Relaxed structures from a DFT study of Ni on Si's site at the C core of the basal 90° Shockley partial in SiC (P63mc)

They can include metastable forms and reference structures, such as a clean host or a free molecule. Learned potentials proposed many of the starting structures, and made any amorphous part.

The defect in the dipole's cell (C448NiSi447, net moment 2 μB), relaxed in r2SCAN:
896
Lattice="19.5527 -20.1928 -1.5565 17.7566 20.1928 1.5522 0 0 12.3107" pbc="T T T"
Si 8.943 -2.378 -0.173
C 8.885 -5.507 -0.061
C 17.583 -17.964 -0.016
Si 19.375 -17.343 -0.012
C 19.459 -15.449 -0.012
Si 15.942 -14.794 -0.012
Si 21.248 -14.826 -0.013
C 15.971 -12.904 -0.012
C 21.286 -12.922 -0.013
Si 14.207 -12.274 -0.012
Si 19.514 -12.288 -0.012
Si 24.856 -12.311 -0.019
C 14.204 -10.399 -0.013
C 19.521 -10.396 -0.011
C 24.866 -10.398 -0.014
Si 12.428 -9.788 -0.014
Si 17.743 -9.765 -0.011
Si 23.084 -9.756 -0.012
Si 28.434 -9.759 -0.014
C 12.408 -7.913 -0.02
C 17.719 -7.871 -0.011
C 23.075 -7.845 -0.009
C 28.442 -7.829 -0.008
Si 8.881 -7.356 -0.034
Si 14.167 -7.279 -0.013
Si 19.488 -7.24 -0.009
Si 24.857 -7.198 -0.008
Si 30.234 -7.204 -0.016
C 14.123 -5.4 -0.01
C 19.433 -5.35 -0.008
C 24.828 -5.286 -0.003
C 30.26 -5.287 -0.021
Si 10.634 -4.879 -0.019
Si 5.404 -4.825 -0.02
Si 15.868 -4.745 -0.007
Si 21.198 -4.706 -0.009
Si 32.081 -4.688 -0.012
Si 26.617 -4.618 0.031
C 10.633 -3.039 -0.007
C 5.485 -2.947 -0.016
C 15.762 -2.853 -0.001
C 21.081 -2.811 -0.011
C 32.164 -2.782 -0.017
Si 3.792 -2.244 0.006
Si 13.975 -2.248 0.002
Si 19.261 -2.197 -0.006
Si 24.64 -2.116 0.012
Si 30.375 -2.106 -0.029
C 13.762 -0.361 0.021
C 19.051 -0.312 -0.003
C 36.015 -0.303 -0.008
C 26.562 -2.683 0.092
C 4.072 -0.353 0.061
Si 5.977 0.227 0.104
Si 11.968 0.249 0.07
Si 27.17 0.537 0.371
Si 9.396 0.232 1.237
C 8.062 -3.034 1.37
Si 25.078 0.533 1.404
C 8.976 2.108 1.436
C 20.237 -17.981 1.53
C 22.125 -15.468 1.527
C 16.81 -15.432 1.526
Si 23.925 -14.855 1.52
Si 18.588 -14.809 1.526
C 13.327 -12.881 1.527
C 18.625 -12.912 1.526
C 23.957 -12.941 1.521
Si 16.858 -12.281 1.526
Si 22.181 -12.297 1.525
C 11.549 -10.41 1.526
C 16.86 -10.397 1.526
C 22.192 -10.395 1.527
C 27.541 -10.407 1.524
Si 9.772 -9.809 1.524
Si 15.084 -9.774 1.526
Si 20.409 -9.762 1.528
Si 25.761 -9.754 1.526
C 9.763 -7.944 1.511
C 15.06 -7.89 1.525
C 20.39 -7.862 1.529
C 25.761 -7.831 1.53
Si 11.526 -7.322 1.524
Si 16.822 -7.255 1.528
Si 22.166 -7.226 1.53
Si 27.548 -7.187 1.535
C 6.253 -5.465 1.516
C 11.503 -5.458 1.527
C 16.767 -5.369 1.531
C 22.116 -5.331 1.531
C 27.556 -5.267 1.547
Si 8.023 -4.883 1.459
Si 13.236 -4.783 1.529
Si 18.522 -4.725 1.531
Si 23.89 -4.676 1.534
Si 29.384 -4.654 1.533
C 2.887 -2.875 1.538
C 13.158 -2.891 1.541
C 18.406 -2.832 1.533
C 23.772 -2.782 1.536
C 29.454 -2.757 1.533
Si 6.364 -2.365 1.525
Si 11.387 -2.302 1.529
Si 16.603 -2.215 1.54
Si 21.935 -2.175 1.533
Si 33.118 -2.172 1.526
C 1.352 -0.319 1.545
C 21.689 -0.293 1.53
C 33.363 -0.28 1.499
Si 19.89 0.328 1.54
Si 35.165 0.337 1.521
Si 29.928 0.395 1.523
C 3.364 2.19 1.546
C 19.725 2.22 1.542
Si 5.196 2.788 1.536
Si 10.76 2.77 1.524
Si 16.156 2.824 1.547
Si 21.469 2.864 1.54
Si 31.861 2.895 1.543
C 5.257 4.692 1.534
C 10.694 4.669 1.536
C 16.071 4.714 1.544
C 21.397 4.748 1.545
C 31.923 4.781 1.542
Si 7.062 5.31 1.511
Si 12.475 5.323 1.542
Si 17.84 5.356 1.544
Si 28.427 5.458 1.548
C 7.08 7.232 1.529
C 12.447 7.233 1.542
C 17.8 7.251 1.544
C 23.119 7.28 1.547
C 28.427 7.322 1.542
Si 10.658 7.859 1.54
Si 16.015 7.872 1.544
Si 21.342 7.885 1.544
Si 26.652 7.914 1.548
C 10.659 9.777 1.543
C 16.008 9.766 1.544
C 21.328 9.762 1.542
C 26.644 9.775 1.538
Si 14.231 10.405 1.545
Si 19.557 10.394 1.543
Si 24.867 10.379 1.54
C 24.865 12.246 1.534
C 14.252 12.311 1.547
C 19.57 12.283 1.544
Si 16.04 12.93 1.546
Si 21.345 12.893 1.541
C 16.096 14.824 1.548
C 21.385 14.773 1.541
Si 17.891 15.449 1.547
Si 16.258 17.995 1.55
Si 27.66 -2.092 1.608
C 11.151 -0.411 1.599
C 16.383 -0.329 1.555
Si 3.164 0.299 1.558
Si 14.561 0.289 1.58
C 14.385 2.182 1.553
C 30.085 2.289 1.558
C 24.912 2.385 1.552
Si 26.664 2.99 1.602
C 26.666 4.846 1.573
Si 23.148 5.402 1.551
C 18.005 17.345 1.552
C 28.157 -0.239 1.737
C 6.749 -0.529 1.755
C 8.271 -0.53 2.478
Si 8.802 -2.358 2.908
Si 8.881 -7.342 3.045
C 8.875 -5.482 3.021
Si 10.613 -4.83 3.049
Si 24.68 -2.12 3.045
C 24.408 -0.238 3.001
C 30.822 -0.248 3.014
Si 22.552 0.359 3.049
Si 7.944 2.728 2.98
C 7.958 4.647 3.032
C 17.579 -17.964 3.064
Si 19.373 -17.342 3.067
C 19.457 -15.449 3.066
Si 15.952 -14.781 3.066
Si 21.247 -14.825 3.065
C 15.978 -12.896 3.066
C 21.285 -12.922 3.064
Si 14.21 -12.276 3.068
Si 19.513 -12.289 3.066
Si 24.857 -12.313 3.059
C 14.207 -10.402 3.066
C 19.52 -10.396 3.067
C 24.867 -10.4 3.065
Si 12.431 -9.793 3.064
Si 17.742 -9.766 3.067
Si 23.085 -9.757 3.066
Si 28.433 -9.759 3.066
C 12.415 -7.924 3.058
C 17.717 -7.873 3.067
C 23.075 -7.846 3.068
C 28.442 -7.829 3.075
Si 14.171 -7.281 3.062
Si 19.487 -7.242 3.068
Si 24.858 -7.2 3.069
Si 30.234 -7.204 3.076
C 14.128 -5.404 3.063
C 19.431 -5.352 3.071
C 24.83 -5.289 3.07
C 30.262 -5.287 3.084
Si 5.405 -4.824 3.063
Si 15.87 -4.745 3.07
Si 21.196 -4.708 3.07
Si 32.088 -4.695 3.074
Si 26.62 -4.62 3.076
C 5.49 -2.946 3.071
C 10.569 -2.934 3.057
C 15.764 -2.851 3.077
C 21.075 -2.816 3.071
C 32.183 -2.801 3.078
C 26.57 -2.688 3.079
Si 3.781 -2.251 3.077
Si 13.974 -2.245 3.085
Si 19.258 -2.199 3.074
Si 30.413 -2.11 3.069
C 3.974 -0.353 3.105
C 13.697 -0.363 3.14
C 19.041 -0.315 3.072
C 36.004 -0.302 3.072
Si 5.766 0.238 3.138
Si 0.508 0.32 3.088
Si 17.241 0.312 3.085
Si 32.566 0.362 3.051
C 6.074 2.129 3.066
C 11.667 2.126 3.092
C 17.071 2.205 3.083
C 22.354 2.245 3.081
C 32.714 2.256 3.075
C 27.528 2.377 3.148
Si 2.495 2.828 3.088
Si 13.456 2.787 3.093
Si 18.826 2.843 3.08
Si 24.071 2.928 3.101
Si 34.489 2.871 3.075
Si 29.279 2.999 3.093
C 13.381 4.685 3.083
C 18.742 4.73 3.082
C 24.032 4.799 3.101
C 29.302 4.851 3.082
Si 9.762 5.285 3.069
Si 15.16 5.338 3.084
Si 20.502 5.372 3.083
Si 25.784 5.443 3.107
Si 31.072 5.437 3.081
C 9.761 7.213 3.077
C 15.124 7.241 3.083
C 20.464 7.26 3.083
C 25.771 7.31 3.091
Si 7.98 7.865 3.072
Si 13.336 7.864 3.083
Si 18.684 7.877 3.082
Si 23.994 7.901 3.086
Si 29.311 7.919 3.082
C 13.333 9.77 3.084
C 18.672 9.764 3.082
C 23.983 9.767 3.079
Si 11.554 10.422 3.083
Si 16.899 10.4 3.083
Si 22.211 10.386 3.081
C 11.569 12.346 3.086
C 16.918 12.297 3.084
C 22.215 12.266 3.079
Si 18.699 12.916 3.083
Si 23.989 12.861 3.074
Si 13.367 12.953 3.084
C 18.752 14.806 3.085
C 13.411 14.853 3.085
Si 20.537 15.424 3.082
Si 15.222 15.468 3.086
C 15.329 17.366 3.086
Si 18.912 17.978 3.091
Si 11.823 0.226 3.192
Si 27.877 0.564 3.444
Si 8.331 0.216 4.29
C 8.052 -3.009 4.496
Si 29.972 0.541 4.472
C 8.796 2.083 4.508
C 20.236 -17.98 4.606
C 22.124 -15.467 4.604
C 16.808 -15.434 4.605
Si 23.925 -14.854 4.599
Si 18.588 -14.81 4.606
C 13.324 -12.888 4.606
C 18.625 -12.913 4.605
C 23.957 -12.941 4.599
Si 16.858 -12.281 4.606
Si 22.181 -12.297 4.603
C 11.55 -10.41 4.603
C 16.86 -10.396 4.606
C 22.192 -10.396 4.605
C 27.54 -10.409 4.602
Si 9.773 -9.809 4.598
Si 15.084 -9.773 4.605
Si 20.41 -9.761 4.606
Si 25.761 -9.754 4.604
C 9.764 -7.946 4.584
C 15.06 -7.889 4.604
C 20.391 -7.86 4.607
C 25.76 -7.83 4.608
Si 11.526 -7.321 4.589
Si 16.821 -7.255 4.606
Si 22.169 -7.223 4.607
Si 27.544 -7.178 4.614
C 6.255 -5.468 4.595
C 11.503 -5.456 4.582
C 16.767 -5.369 4.609
C 22.123 -5.325 4.609
C 27.533 -5.243 4.626
Si 8.016 -4.87 4.556
Si 13.244 -4.796 4.603
Si 18.522 -4.726 4.61
Si 23.901 -4.669 4.607
Si 29.338 -4.603 4.609
C 2.886 -2.869 4.616
C 13.177 -2.916 4.613
C 18.406 -2.833 4.613
C 23.806 -2.766 4.599
C 29.337 -2.629 4.605
Si 11.411 -2.362 4.625
Si 6.37 -2.304 4.604
Si 16.606 -2.216 4.617
Si 21.946 -2.173 4.603
Si 33.129 -2.173 4.608
C 1.359 -0.319 4.636
C 16.401 -0.33 4.625
C 21.69 -0.294 4.58
C 33.364 -0.281 4.605
Si 14.592 0.29 4.642
Si 19.888 0.327 4.602
Si 35.163 0.338 4.615
Si 25.118 0.386 4.6
C 3.371 2.186 4.631
C 14.399 2.183 4.626
C 19.72 2.219 4.617
C 24.959 2.284 4.633
C 30.143 2.391 4.621
Si 10.684 2.689 4.603
Si 5.205 2.78 4.626
Si 16.163 2.826 4.622
Si 21.463 2.864 4.617
Si 31.894 2.937 4.617
C 10.658 4.623 4.614
C 5.26 4.686 4.616
C 16.074 4.715 4.621
C 21.394 4.749 4.621
C 26.664 4.833 4.649
C 31.943 4.81 4.618
Si 7.066 5.296 4.592
Si 12.455 5.299 4.619
Si 17.842 5.357 4.621
Si 23.141 5.414 4.627
Si 28.427 5.447 4.631
C 7.083 7.223 4.607
C 12.438 7.219 4.619
C 17.801 7.251 4.621
C 23.115 7.288 4.624
C 28.427 7.316 4.623
Si 10.654 7.858 4.617
Si 16.016 7.872 4.621
Si 21.34 7.888 4.622
Si 26.652 7.912 4.626
C 10.659 9.776 4.62
C 16.008 9.766 4.621
C 21.327 9.764 4.62
C 26.644 9.773 4.616
Si 14.231 10.407 4.622
Si 19.557 10.395 4.621
Si 24.868 10.381 4.617
C 14.251 12.313 4.623
C 19.57 12.284 4.621
C 24.866 12.25 4.611
Si 16.04 12.931 4.623
Si 21.345 12.894 4.619
C 16.095 14.825 4.624
C 21.386 14.774 4.62
Si 17.891 15.45 4.624
C 18.003 17.348 4.629
Si 16.253 17.995 4.627
Si 27.379 -2.064 4.674
C 6.588 -0.408 4.679
Si 3.176 0.295 4.66
Si 26.67 2.972 4.675
C 11.026 -0.532 4.832
C 26.893 -0.232 4.798
C 9.488 -0.554 5.492
Si 8.968 -2.383 5.968
C 17.583 -17.965 6.14
Si 19.376 -17.343 6.146
C 19.459 -15.45 6.144
Si 15.942 -14.795 6.143
Si 21.248 -14.826 6.144
C 15.972 -12.904 6.144
C 21.286 -12.923 6.143
Si 14.207 -12.274 6.143
Si 19.515 -12.289 6.143
Si 24.857 -12.313 6.138
C 14.204 -10.4 6.143
C 19.521 -10.396 6.144
C 24.867 -10.4 6.142
Si 12.429 -9.789 6.141
Si 17.743 -9.765 6.144
Si 23.085 -9.757 6.144
Si 28.434 -9.759 6.141
C 12.409 -7.914 6.137
C 17.718 -7.871 6.145
C 23.075 -7.845 6.146
C 28.442 -7.83 6.147
Si 8.881 -7.355 6.12
Si 14.168 -7.28 6.143
Si 19.488 -7.241 6.146
Si 24.857 -7.198 6.147
Si 30.234 -7.204 6.139
C 8.887 -5.505 6.092
C 14.125 -5.403 6.147
C 19.433 -5.35 6.148
C 30.26 -5.286 6.134
Si 10.64 -4.885 6.135
Si 5.403 -4.822 6.129
Si 15.87 -4.746 6.149
Si 21.198 -4.706 6.147
Si 32.081 -4.688 6.143
C 10.646 -3.053 6.145
C 5.479 -2.939 6.125
C 21.082 -2.811 6.145
C 32.164 -2.782 6.138
Si 30.375 -2.106 6.126
C 24.232 -0.262 6.104
C 36.015 -0.303 6.148
C 30.644 -0.215 6.079
Si 22.488 0.35 6.129
Si 32.499 0.372 6.123
C 11.69 2.124 6.146
Si 7.952 2.723 6.094
C 7.961 4.644 6.13
Si 9.762 5.284 6.149
C 24.827 -5.286 6.152
Si 26.617 -4.618 6.187
C 15.767 -2.855 6.157
C 26.562 -2.683 6.247
Si 13.982 -2.252 6.16
Si 3.782 -2.243 6.159
Si 19.261 -2.198 6.15
Si 24.639 -2.116 6.168
C 4.045 -0.35 6.216
C 13.778 -0.364 6.185
C 19.052 -0.313 6.153
Si 11.985 0.231 6.228
Si 0.504 0.321 6.166
Si 17.238 0.312 6.167
C 6.1 2.135 6.181
C 17.069 2.204 6.163
C 22.346 2.245 6.152
C 32.702 2.257 6.154
C 27.516 2.353 6.227
Si 2.492 2.83 6.167
Si 13.467 2.798 6.155
Si 18.826 2.84 6.159
Si 24.066 2.932 6.155
Si 29.27 2.947 6.175
Si 34.485 2.868 6.157
C 13.384 4.691 6.157
C 18.742 4.728 6.16
C 24.029 4.801 6.159
C 29.295 4.82 6.168
Si 15.162 5.34 6.158
Si 20.502 5.371 6.161
Si 25.784 5.441 6.181
Si 31.065 5.426 6.159
C 9.761 7.212 6.154
C 15.125 7.242 6.159
C 20.464 7.26 6.161
C 25.77 7.308 6.167
Si 7.98 7.863 6.15
Si 13.336 7.862 6.157
Si 18.684 7.877 6.16
Si 23.994 7.9 6.163
Si 29.312 7.92 6.159
C 13.335 9.768 6.159
C 18.672 9.764 6.16
C 23.983 9.766 6.157
Si 11.556 10.417 6.16
Si 16.899 10.4 6.16
Si 22.211 10.386 6.158
C 11.575 12.334 6.163
C 16.918 12.298 6.161
C 22.216 12.266 6.157
Si 18.699 12.917 6.161
Si 23.99 12.86 6.151
Si 13.369 12.951 6.164
C 13.417 14.85 6.167
C 18.751 14.807 6.162
Si 20.536 15.426 6.16
Si 15.225 15.467 6.165
C 15.336 17.365 6.168
Si 18.91 17.979 6.171
Si 5.912 0.236 6.26
Si 27.17 0.537 6.526
Si 9.396 0.211 7.325
C 8.061 -3.028 7.515
Si 8.026 -4.881 7.612
Si 25.078 0.533 7.559
C 8.975 2.095 7.569
C 20.238 -17.981 7.687
C 22.126 -15.469 7.685
C 16.809 -15.432 7.681
Si 23.927 -14.857 7.679
Si 18.588 -14.808 7.682
C 13.327 -12.881 7.683
C 18.625 -12.912 7.682
C 23.957 -12.943 7.678
Si 16.858 -12.281 7.681
Si 22.182 -12.298 7.681
C 11.549 -10.41 7.681
C 16.86 -10.397 7.682
C 22.192 -10.396 7.683
C 27.541 -10.408 7.679
Si 9.772 -9.809 7.678
Si 15.084 -9.774 7.682
Si 20.409 -9.763 7.683
Si 25.761 -9.755 7.681
C 9.763 -7.944 7.666
C 15.06 -7.89 7.682
C 20.39 -7.862 7.685
C 25.762 -7.832 7.685
Si 11.526 -7.323 7.681
Si 16.822 -7.255 7.684
Si 22.166 -7.226 7.685
Si 27.548 -7.187 7.69
C 6.254 -5.463 7.667
C 11.503 -5.46 7.685
C 16.768 -5.369 7.688
C 22.116 -5.331 7.687
C 27.556 -5.267 7.702
Si 13.235 -4.783 7.685
Si 18.523 -4.725 7.688
Si 23.89 -4.676 7.689
Si 29.384 -4.654 7.688
C 2.887 -2.875 7.694
C 13.157 -2.892 7.698
C 18.406 -2.832 7.69
C 23.773 -2.782 7.691
C 29.454 -2.758 7.688
Si 6.35 -2.378 7.668
Si 11.384 -2.307 7.681
Si 16.603 -2.215 7.698
Si 21.935 -2.175 7.689
Si 33.118 -2.172 7.681
C 11.136 -0.417 7.749
C 1.35 -0.319 7.705
C 16.385 -0.329 7.715
C 21.69 -0.293 7.686
C 33.363 -0.28 7.655
Si 3.161 0.298 7.723
Si 14.564 0.289 7.74
Si 19.891 0.328 7.696
Si 35.165 0.337 7.678
Si 29.928 0.395 7.679
C 3.363 2.189 7.707
C 14.385 2.182 7.706
C 19.725 2.22 7.698
C 30.085 2.289 7.713
C 24.912 2.385 7.707
Si 5.196 2.787 7.705
Si 10.756 2.762 7.675
Si 16.156 2.824 7.701
Si 21.469 2.864 7.695
Si 31.861 2.895 7.698
C 5.256 4.69 7.694
C 10.692 4.663 7.689
C 16.07 4.714 7.698
C 21.397 4.748 7.7
C 26.666 4.846 7.729
C 31.923 4.781 7.698
Si 7.064 5.3 7.672
Si 12.473 5.32 7.697
Si 17.84 5.356 7.698
Si 23.148 5.402 7.706
Si 28.428 5.458 7.703
C 7.082 7.226 7.686
C 12.446 7.23 7.698
C 17.8 7.251 7.698
C 23.119 7.28 7.702
C 28.427 7.322 7.698
Si 10.657 7.857 7.695
Si 16.015 7.872 7.698
Si 21.342 7.885 7.699
Si 26.652 7.914 7.703
C 10.659 9.775 7.698
C 16.008 9.766 7.699
C 21.328 9.762 7.697
C 26.644 9.775 7.693
Si 14.23 10.405 7.699
Si 19.558 10.394 7.698
Si 24.867 10.379 7.694
C 24.865 12.246 7.689
C 14.252 12.311 7.702
C 19.57 12.284 7.699
Si 16.04 12.93 7.701
Si 21.345 12.894 7.696
C 16.095 14.824 7.703
C 21.385 14.775 7.696
Si 17.891 15.449 7.703
C 18.005 17.345 7.708
Si 16.257 17.995 7.706
Si 27.66 -2.092 7.763
Si 26.664 2.99 7.757
C 6.712 -0.539 7.861
C 28.157 -0.239 7.892
C 8.182 -0.551 8.489
Si 8.782 -2.344 9.071
Si 7.973 2.681 9.149
C 17.579 -17.964 9.22
Si 19.372 -17.342 9.223
C 19.456 -15.448 9.221
Si 15.952 -14.781 9.221
Si 21.246 -14.825 9.221
C 15.978 -12.896 9.222
C 21.284 -12.922 9.22
Si 14.209 -12.276 9.223
Si 19.513 -12.288 9.221
Si 24.859 -12.314 9.214
C 14.206 -10.402 9.222
C 19.52 -10.396 9.222
C 24.868 -10.4 9.22
Si 12.431 -9.793 9.22
Si 17.742 -9.766 9.222
Si 23.086 -9.758 9.221
Si 28.434 -9.758 9.221
C 12.415 -7.923 9.215
C 17.718 -7.873 9.223
C 23.076 -7.846 9.223
C 28.442 -7.829 9.23
Si 8.88 -7.344 9.2
Si 14.17 -7.28 9.219
Si 19.487 -7.242 9.224
Si 24.858 -7.2 9.224
Si 30.235 -7.204 9.231
C 8.874 -5.483 9.174
C 14.126 -5.401 9.221
C 19.431 -5.352 9.226
C 24.83 -5.289 9.225
C 30.262 -5.287 9.239
Si 5.404 -4.831 9.216
Si 10.608 -4.826 9.203
Si 15.868 -4.743 9.226
Si 21.196 -4.708 9.226
Si 32.088 -4.695 9.229
Si 26.62 -4.62 9.231
C 5.49 -2.96 9.221
C 10.554 -2.926 9.208
C 15.76 -2.849 9.234
C 21.076 -2.816 9.226
C 32.183 -2.801 9.233
C 26.57 -2.688 9.234
Si 3.785 -2.252 9.234
Si 13.967 -2.242 9.241
Si 19.258 -2.199 9.23
Si 24.68 -2.12 9.2
Si 30.413 -2.11 9.225
C 19.041 -0.315 9.229
C 36.005 -0.302 9.229
C 24.408 -0.238 9.157
C 30.822 -0.248 9.169
Si 0.509 0.32 9.247
Si 17.242 0.313 9.242
Si 22.552 0.359 9.205
Si 32.566 0.362 9.206
C 6.092 2.114 9.226
C 11.671 2.132 9.246
C 17.07 2.206 9.238
C 22.354 2.246 9.237
C 32.713 2.256 9.231
Si 2.496 2.827 9.248
Si 13.459 2.789 9.246
Si 18.826 2.843 9.235
Si 34.489 2.871 9.231
Si 29.279 2.999 9.248
C 7.967 4.632 9.19
C 13.383 4.688 9.237
C 18.742 4.73 9.236
C 29.302 4.851 9.238
Si 9.766 5.283 9.226
Si 15.162 5.339 9.238
Si 20.502 5.372 9.238
Si 31.072 5.437 9.236
C 9.762 7.212 9.232
C 15.125 7.242 9.238
C 20.464 7.261 9.238
C 25.771 7.31 9.246
Si 7.981 7.863 9.227
Si 13.337 7.867 9.237
Si 18.684 7.877 9.237
Si 23.994 7.901 9.241
Si 29.311 7.919 9.237
C 13.334 9.772 9.238
C 18.672 9.764 9.237
C 23.983 9.767 9.234
Si 11.554 10.422 9.237
Si 16.899 10.4 9.238
Si 22.211 10.387 9.235
C 11.569 12.346 9.241
C 16.918 12.298 9.239
C 22.215 12.266 9.234
Si 18.699 12.916 9.238
Si 23.989 12.862 9.227
Si 13.367 12.953 9.239
C 18.752 14.806 9.24
C 13.412 14.853 9.24
Si 20.537 15.423 9.238
Si 15.222 15.468 9.242
C 15.329 17.366 9.243
Si 18.912 17.978 9.248
C 3.988 -0.357 9.263
C 13.684 -0.36 9.296
Si 5.806 0.22 9.302
Si 11.802 0.237 9.339
C 27.528 2.377 9.304
Si 24.071 2.928 9.257
C 24.032 4.799 9.256
Si 25.784 5.443 9.262
Si 27.877 0.564 9.599
Ni 8.422 0.224 10.376
Si 29.971 0.541 10.627
C 9.763 -7.945 10.739
Si 11.524 -7.318 10.745
C 11.498 -5.45 10.737
Si 8.019 -4.876 10.712
C 8.053 -3.015 10.655
C 21.69 -0.293 10.735
C 8.882 2.149 10.69
Si 7.074 5.288 10.747
C 20.237 -17.979 10.76
C 22.125 -15.467 10.757
C 16.807 -15.434 10.76
Si 23.926 -14.854 10.751
Si 18.587 -14.81 10.761
C 13.324 -12.888 10.762
C 18.624 -12.913 10.761
C 23.957 -12.941 10.752
Si 16.858 -12.28 10.761
Si 22.182 -12.297 10.757
C 11.55 -10.409 10.758
C 16.859 -10.396 10.762
C 22.192 -10.395 10.76
C 27.54 -10.408 10.756
Si 9.773 -9.809 10.754
Si 15.084 -9.772 10.76
Si 20.41 -9.761 10.761
Si 25.761 -9.754 10.759
C 15.059 -7.888 10.759
C 20.392 -7.86 10.762
C 25.76 -7.829 10.764
Si 16.821 -7.254 10.762
Si 22.169 -7.223 10.763
Si 27.544 -7.177 10.769
C 6.255 -5.469 10.751
C 16.767 -5.368 10.764
C 22.123 -5.325 10.764
C 27.533 -5.243 10.781
Si 13.238 -4.79 10.758
Si 18.522 -4.725 10.765
Si 23.901 -4.669 10.762
Si 29.338 -4.603 10.764
C 2.891 -2.871 10.774
C 13.16 -2.906 10.768
C 18.404 -2.832 10.768
C 23.807 -2.766 10.754
C 29.337 -2.629 10.76
Si 11.387 -2.352 10.778
Si 6.363 -2.327 10.763
Si 16.604 -2.214 10.772
Si 21.946 -2.173 10.758
Si 33.129 -2.173 10.763
Si 27.379 -2.064 10.829
C 6.603 -0.473 10.831
C 1.368 -0.319 10.793
C 16.397 -0.328 10.779
C 33.363 -0.281 10.761
Si 3.193 0.293 10.816
Si 14.586 0.292 10.795
Si 19.889 0.328 10.757
Si 35.163 0.338 10.771
Si 25.118 0.386 10.755
C 3.38 2.184 10.788
C 14.399 2.185 10.781
C 19.72 2.22 10.772
C 24.959 2.284 10.788
C 30.143 2.391 10.776
Si 10.709 2.722 10.763
Si 5.221 2.77 10.782
Si 16.163 2.827 10.777
Si 21.463 2.864 10.773
Si 31.894 2.937 10.772
Si 26.67 2.972 10.831
C 10.677 4.649 10.771
C 5.266 4.679 10.771
C 16.075 4.717 10.776
C 21.394 4.749 10.776
C 26.664 4.833 10.804
C 31.943 4.81 10.773
Si 12.465 5.312 10.774
Si 17.843 5.357 10.776
Si 23.141 5.414 10.782
Si 28.427 5.447 10.786
C 7.085 7.22 10.762
C 12.444 7.228 10.775
C 17.801 7.252 10.776
C 23.115 7.288 10.779
C 28.427 7.316 10.778
Si 10.657 7.859 10.772
Si 16.017 7.873 10.776
Si 21.34 7.888 10.777
Si 26.652 7.913 10.781
C 10.659 9.777 10.775
C 16.008 9.767 10.776
C 21.327 9.764 10.775
C 26.644 9.773 10.771
Si 14.231 10.408 10.777
Si 19.556 10.394 10.776
Si 24.868 10.381 10.772
C 14.251 12.314 10.778
C 19.569 12.283 10.777
C 24.865 12.251 10.766
Si 16.04 12.931 10.778
Si 21.344 12.892 10.774
C 16.095 14.825 10.78
C 21.385 14.771 10.774
Si 17.891 15.45 10.78
C 18.004 17.348 10.786
Si 16.254 17.995 10.784
C 10.962 -0.514 10.993
C 26.893 -0.232 10.954
C 9.471 -0.523 11.741
C 30.644 -0.215 12.234
Si 7.981 2.718 12.249
C 24.232 -0.262 12.259
Si 0.506 0.322 12.318
Si 17.236 0.313 12.321
Si 22.488 0.35 12.285
Si 32.499 0.372 12.279
C 6.125 2.127 12.332
C 11.698 2.139 12.305
C 17.068 2.205 12.319
C 22.346 2.245 12.307
C 32.701 2.257 12.309
Si 2.494 2.83 12.318
Si 13.472 2.804 12.314
Si 18.826 2.841 12.315
Si 24.066 2.932 12.31
Si 29.27 2.947 12.33
Si 34.485 2.868 12.312
C 7.969 4.65 12.289
C 13.389 4.697 12.314
C 18.742 4.729 12.315
C 24.029 4.801 12.314
C 29.295 4.82 12.323
Si 9.768 5.292 12.303
Si 15.165 5.343 12.314
Si 20.502 5.371 12.316
Si 25.784 5.441 12.336
Si 31.065 5.426 12.314
C 9.763 7.218 12.31
C 15.128 7.244 12.315
C 20.464 7.26 12.316
C 25.77 7.308 12.322
Si 7.981 7.865 12.304
Si 13.339 7.866 12.313
Si 18.684 7.877 12.316
Si 23.994 7.9 12.318
Si 29.311 7.92 12.315
C 13.336 9.77 12.315
C 18.672 9.764 12.315
C 23.983 9.767 12.312
Si 11.557 10.418 12.315
Si 16.899 10.4 12.316
Si 22.211 10.386 12.313
C 11.575 12.335 12.319
C 16.918 12.298 12.317
C 22.215 12.265 12.312
Si 18.699 12.917 12.316
Si 23.989 12.859 12.307
Si 13.369 12.951 12.319
C 13.417 14.85 12.322
C 18.752 14.807 12.318
Si 20.538 15.425 12.316
Si 15.225 15.467 12.32
C 15.335 17.365 12.323
Si 18.915 17.978 12.327
C 27.516 2.353 12.382
